Relaxed structures from a DFT study of CH4 adsorbed on amorphous SiO2 with 4.1 OH per nm²

They can include metastable forms and reference structures, such as a clean host or a free molecule. Learned potentials proposed many of the starting structures, and made any amorphous part.

A slab (CH16O60Si29), relaxed in r2SCAN+rVV10 with the first 34 atoms held:
106
Lattice="12.0481 0 0 -0.1842 12.0409 0 0 0 28" pbc="T T F"
H 6.495 8.504 5
H 1.397 2.37 5.221
H 5.891 4.253 5.189
H 11.44 11.547 5.236
O 0.269 11.591 5.618
O 0.771 2.226 5.933
O 8.161 3.645 6.092
H 10.633 4.226 6.212
Si 6.606 3.958 6.436
Si 6.571 8.685 6.449
Si 0.771 0.764 6.654
O 7.192 10.182 6.744
H 2.94 4.14 6.884
Si 9.444 3.98 7.027
O 5.941 2.668 7.147
O 7.549 7.546 7.092
O 5.076 8.57 7.086
O 2.237 0.405 7.21
O 6.488 5.182 7.481
O 9.145 0.083 7.704
O 11.695 0.874 7.784
O 9.067 5.368 7.81
O 3.884 10.753 7.875
O 9.703 2.679 7.951
Si 7.654 6.183 7.968
Si 7.948 10.878 8
Si 3.326 0.06 8.346
Si 10.2 1.178 8.301
Si 4.285 9.267 8.312
O 8.806 9.659 8.647
O 2.967 8.441 8.835
O 6.863 11.426 9.101
O 5.329 9.28 9.562
O 2.308 11.819 9.685
Si 3.013 4.291 8.329
O 2.997 5.886 8.466
O 4.471 1.165 8.661
Si 5.367 2.516 8.669
O 4.385 3.749 8.987
O 1.807 3.574 9.146
O 7.321 6.418 9.536
Si 2.847 7.021 9.573
O 6.531 2.625 9.809
O 10.355 1.096 9.902
Si 9.197 9.471 10.215
O 1.402 6.799 10.283
O 10.684 9.99 10.498
O 11.732 3.277 10.557
O 4.133 7.027 10.574
Si 1.301 3.305 10.664
O 8.999 7.958 10.714
Si 7.108 11.491 10.704
O 9.046 3.179 10.782
Si 10.455 2.361 10.918
Si 4.96 8.399 10.909
O 7.968 0.862 11.03
Si 7.61 2.434 11.01
Si 7.654 7.08 10.966
Si 2.011 0.278 11.143
O 8.18 10.361 11.103
O 1.948 1.912 11.222
O 0.336 11.775 11.375
O 6.406 7.996 11.49
O 1.705 4.574 11.625
Si 1.182 6.118 11.744
O 5.865 11.324 11.726
O 3.964 9.255 11.846
Si 11.43 10.564 11.81
O 7.94 6.048 12.17
O 2.766 11.621 12.27
O 10.733 1.823 12.408
O 11.722 6.125 12.358
O 0.232 9.303 12.36
O 7.129 2.754 12.521
O 1.97 7.163 12.722
O 10.368 11.21 12.879
Si 3.371 10.273 12.956
Si 1.176 8.446 13.368
Si 5.953 11.276 13.378
Si 10.302 0.688 13.469
H 8.01 10.4 13.467
Si 8.241 6.457 13.729
O 8.744 0.925 13.798
Si 11.198 6.598 13.844
O 9.707 7.183 13.751
Si 7.386 1.847 13.873
O 2.283 9.495 13.883
O 7.137 10.261 13.854
O 4.575 10.671 13.937
O 6.225 0.727 13.953
H 0.844 3.137 14.049
H 7.029 8.333 14.133
O 7.115 7.397 14.369
O 0.154 7.753 14.425
H 2.494 2.73 14.522
H 1.988 4.42 14.579
O 8.355 5.105 14.628
C 1.656 3.393 14.73
O 11.25 0.932 14.758
H 11.844 4.707 14.927
H 9.263 4.931 14.93
O 11.106 5.322 14.853
H 7.553 3.695 15.066
O 7.323 2.751 15.182
H 11.148 0.369 15.527
H 1.338 3.244 15.762

A slab (CH16O60Si29), relaxed in r2SCAN+rVV10 with the first 34 atoms held:
106
Lattice="12.0481 0 0 -0.1842 12.0409 0 0 0 28" pbc="T T F"
H 6.495 8.504 5
H 1.397 2.37 5.221
H 5.891 4.253 5.189
H 11.44 11.547 5.236
O 0.269 11.591 5.618
O 0.771 2.226 5.933
O 8.161 3.645 6.092
H 10.633 4.226 6.212
Si 6.606 3.958 6.436
Si 6.571 8.685 6.449
Si 0.771 0.764 6.654
O 7.192 10.182 6.744
H 2.94 4.14 6.884
Si 9.444 3.98 7.027
O 5.941 2.668 7.147
O 7.549 7.546 7.092
O 5.076 8.57 7.086
O 2.237 0.405 7.21
O 6.488 5.182 7.481
O 9.145 0.083 7.704
O 11.695 0.874 7.784
O 9.067 5.368 7.81
O 3.884 10.753 7.875
O 9.703 2.679 7.951
Si 7.654 6.183 7.968
Si 7.948 10.878 8
Si 3.326 0.06 8.346
Si 10.2 1.178 8.301
Si 4.285 9.267 8.312
O 8.806 9.659 8.647
O 2.967 8.441 8.835
O 6.863 11.426 9.101
O 5.329 9.28 9.562
O 2.308 11.819 9.685
Si 3.018 4.295 8.329
O 3.013 5.891 8.454
O 4.47 1.166 8.66
Si 5.367 2.515 8.67
O 4.387 3.749 8.988
O 1.811 3.594 9.157
O 7.322 6.417 9.537
Si 2.853 7.019 9.568
O 6.528 2.624 9.813
O 10.353 1.093 9.902
Si 9.197 9.473 10.215
O 1.409 6.782 10.274
O 11.731 3.274 10.547
O 10.682 9.996 10.499
O 4.136 7.027 10.571
Si 1.298 3.308 10.669
O 9.003 7.959 10.713
Si 7.107 11.49 10.705
O 9.044 3.181 10.77
Si 10.452 2.362 10.912
Si 4.962 8.399 10.91
O 7.969 0.86 11.03
Si 7.613 2.433 11.01
Si 7.658 7.082 10.965
Si 2.012 0.28 11.142
O 8.179 10.36 11.104
O 1.951 1.914 11.22
O 0.335 11.782 11.372
O 6.408 7.995 11.489
O 1.684 4.569 11.649
Si 1.177 6.12 11.74
O 5.864 11.325 11.726
O 3.967 9.252 11.849
Si 11.429 10.572 11.81
O 7.946 6.05 12.169
O 11.712 6.143 12.344
O 2.765 11.618 12.268
O 10.723 1.83 12.404
H 5.214 4.962 12.364
O 0.231 9.311 12.359
O 7.147 2.753 12.525
O 1.963 7.17 12.713
O 10.373 11.217 12.885
Si 3.372 10.273 12.956
H 4.064 4.005 13.317
C 4.715 4.877 13.328
Si 1.173 8.452 13.366
Si 5.953 11.279 13.379
Si 10.307 0.696 13.47
H 4.128 5.775 13.512
H 8.014 10.414 13.489
Si 8.232 6.461 13.73
O 8.748 0.918 13.809
Si 11.193 6.605 13.833
O 9.701 7.183 13.76
Si 7.393 1.845 13.877
O 2.283 9.495 13.883
O 7.134 10.262 13.856
O 4.574 10.673 13.937
O 6.228 0.729 13.952
H 5.457 4.762 14.115
H 7.028 8.344 14.13
O 7.109 7.406 14.364
O 0.15 7.755 14.421
O 8.342 5.112 14.634
O 11.264 0.957 14.75
O 11.11 5.315 14.831
H 11.841 4.699 14.908
H 9.248 4.932 14.932
H 7.557 3.693 15.07
O 7.336 2.748 15.188
H 11.173 0.4 15.525

A slab (CH16O60Si29), relaxed in r2SCAN+rVV10 with the first 34 atoms held:
106
Lattice="12.0481 0 0 -0.1842 12.0409 0 0 0 28" pbc="T T F"
H 6.495 8.504 5
H 1.397 2.37 5.221
H 5.891 4.253 5.189
H 11.44 11.547 5.236
O 0.269 11.591 5.618
O 0.771 2.226 5.933
O 8.161 3.645 6.092
H 10.633 4.226 6.212
Si 6.606 3.958 6.436
Si 6.571 8.685 6.449
Si 0.771 0.764 6.654
O 7.192 10.182 6.744
H 2.94 4.14 6.884
Si 9.444 3.98 7.027
O 5.941 2.668 7.147
O 7.549 7.546 7.092
O 5.076 8.57 7.086
O 2.237 0.405 7.21
O 6.488 5.182 7.481
O 9.145 0.083 7.704
O 11.695 0.874 7.784
O 9.067 5.368 7.81
O 3.884 10.753 7.875
O 9.703 2.679 7.951
Si 7.654 6.183 7.968
Si 7.948 10.878 8
Si 3.326 0.06 8.346
Si 10.2 1.178 8.301
Si 4.285 9.267 8.312
O 8.806 9.659 8.647
O 2.967 8.441 8.835
O 6.863 11.426 9.101
O 5.329 9.28 9.562
O 2.308 11.819 9.685
Si 3.011 4.29 8.33
O 2.999 5.886 8.465
O 4.472 1.164 8.661
Si 5.366 2.515 8.669
O 4.382 3.746 8.988
O 1.803 3.578 9.149
O 7.321 6.419 9.536
Si 2.848 7.021 9.572
O 6.533 2.627 9.805
O 10.351 1.091 9.903
Si 9.199 9.471 10.214
O 1.403 6.797 10.281
O 10.689 9.987 10.491
O 11.732 3.265 10.569
O 4.134 7.027 10.574
Si 1.301 3.304 10.668
O 8.999 7.959 10.714
Si 7.107 11.489 10.705
O 9.047 3.174 10.788
Si 10.454 2.349 10.926
Si 4.959 8.4 10.91
O 7.96 0.862 11.038
Si 7.608 2.436 11.009
Si 7.653 7.083 10.965
Si 2.014 0.278 11.143
O 8.185 10.364 11.102
O 1.955 1.912 11.224
O 0.339 11.777 11.371
O 6.406 7.998 11.489
O 1.702 4.575 11.629
Si 1.18 6.12 11.742
O 5.865 11.317 11.726
O 3.962 9.255 11.845
Si 11.434 10.564 11.803
O 7.936 6.05 12.169
O 2.768 11.622 12.271
O 10.724 1.805 12.417
O 11.718 6.128 12.352
O 0.236 9.303 12.353
O 7.119 2.764 12.517
O 1.968 7.163 12.721
O 10.371 11.209 12.866
Si 3.37 10.272 12.957
Si 1.175 8.449 13.368
Si 5.95 11.278 13.378
Si 10.285 0.666 13.48
H 8.017 10.416 13.504
Si 8.236 6.463 13.727
O 9.704 7.183 13.75
O 8.733 0.943 13.809
Si 11.195 6.602 13.838
O 6.213 0.734 13.943
Si 7.37 1.857 13.868
O 2.283 9.494 13.883
O 7.134 10.269 13.864
O 4.574 10.669 13.938
H 0.75 3.074 14.018
H 7.03 8.343 14.138
O 7.11 7.404 14.365
O 0.151 7.753 14.421
H 2.364 2.545 14.489
H 1.983 4.268 14.549
O 8.348 5.112 14.628
C 1.578 3.267 14.7
O 11.194 0.766 14.814
O 11.11 5.32 14.844
H 11.867 4.731 14.926
H 9.254 4.941 14.932
H 7.535 3.707 15.059
O 7.315 2.761 15.179
H 10.832 1.221 15.575
H 1.257 3.139 15.733

A slab (CH16O60Si29), relaxed in r2SCAN+rVV10 with the first 34 atoms held:
106
Lattice="12.0481 0 0 -0.1842 12.0409 0 0 0 28" pbc="T T F"
H 6.495 8.504 5
H 1.397 2.37 5.221
H 5.891 4.253 5.189
H 11.44 11.547 5.236
O 0.269 11.591 5.618
O 0.771 2.226 5.933
O 8.161 3.645 6.092
H 10.633 4.226 6.212
Si 6.606 3.958 6.436
Si 6.571 8.685 6.449
Si 0.771 0.764 6.654
O 7.192 10.182 6.744
H 2.94 4.14 6.884
Si 9.444 3.98 7.027
O 5.941 2.668 7.147
O 7.549 7.546 7.092
O 5.076 8.57 7.086
O 2.237 0.405 7.21
O 6.488 5.182 7.481
O 9.145 0.083 7.704
O 11.695 0.874 7.784
O 9.067 5.368 7.81
O 3.884 10.753 7.875
O 9.703 2.679 7.951
Si 7.654 6.183 7.968
Si 7.948 10.878 8
Si 3.326 0.06 8.346
Si 10.2 1.178 8.301
Si 4.285 9.267 8.312
O 8.806 9.659 8.647
O 2.967 8.441 8.835
O 6.863 11.426 9.101
O 5.329 9.28 9.562
O 2.308 11.819 9.685
Si 3.011 4.291 8.33
O 2.999 5.887 8.465
O 4.471 1.164 8.661
Si 5.366 2.516 8.669
O 4.382 3.746 8.987
O 1.803 3.58 9.151
O 7.321 6.418 9.536
Si 2.848 7.021 9.573
O 6.533 2.627 9.805
O 10.35 1.091 9.903
Si 9.199 9.471 10.213
O 1.403 6.796 10.282
O 10.689 9.987 10.491
O 11.732 3.265 10.569
O 4.134 7.027 10.574
Si 1.3 3.305 10.669
O 8.999 7.959 10.714
Si 7.107 11.488 10.705
O 9.047 3.173 10.789
Si 10.453 2.349 10.927
Si 4.959 8.4 10.91
O 7.96 0.862 11.039
Si 7.608 2.436 11.009
Si 7.653 7.082 10.965
Si 2.014 0.278 11.143
O 8.185 10.364 11.102
O 1.954 1.913 11.224
O 0.339 11.777 11.37
O 6.406 7.998 11.489
O 1.699 4.574 11.632
Si 1.179 6.12 11.744
O 5.865 11.316 11.726
O 3.963 9.255 11.846
Si 11.434 10.563 11.803
O 7.936 6.05 12.17
O 2.768 11.622 12.271
O 10.725 1.804 12.417
O 11.716 6.132 12.353
O 0.238 9.304 12.352
O 7.118 2.764 12.517
O 1.967 7.163 12.723
O 10.37 11.208 12.866
Si 3.37 10.273 12.958
Si 1.175 8.45 13.368
Si 5.951 11.278 13.378
Si 10.286 0.665 13.48
H 8.017 10.413 13.502
Si 8.234 6.465 13.727
O 9.701 7.186 13.75
O 8.734 0.946 13.809
Si 11.193 6.608 13.838
O 6.214 0.733 13.943
Si 7.37 1.857 13.868
O 2.284 9.495 13.884
O 7.135 10.269 13.864
O 4.575 10.67 13.938
H 0.761 3.055 14.049
H 7.027 8.344 14.139
O 7.108 7.405 14.365
O 0.15 7.757 14.422
H 2.378 2.57 14.561
H 1.963 4.285 14.57
O 8.346 5.114 14.631
C 1.574 3.281 14.74
O 11.195 0.758 14.813
O 11.11 5.327 14.847
H 11.867 4.736 14.924
H 9.251 4.947 14.941
H 7.535 3.706 15.06
O 7.313 2.761 15.18
H 10.851 1.242 15.565
H 1.238 3.174 15.771
